Relaxed structures from a DFT study of gaseous CdF; name: cadmium monofluoride

They can include metastable forms and fragments. An ion may have rearranged or come apart. Learned potentials proposed many of the starting structures.

The neutral form of CdF (1 Cd and 1 F atoms, doublet), relaxed in ωB97X-D3(BJ):
2
pbc="F F F"
Cd 0.814 -0.172 -0.554
F -0.814 0.172 0.554

The cation of CdF (1 Cd and 1 F atoms, charge +1, singlet), relaxed in ωB97X-D3(BJ):
2
pbc="F F F"
Cd 0.781 -0.139 -0.53
F -0.781 0.139 0.53

The anion of CdF (1 Cd and 1 F atoms, charge -1, singlet), relaxed in ωB97X-D3(BJ):
2
pbc="F F F"
Cd 0.899 -0.16 -0.61
F -0.899 0.16 0.61
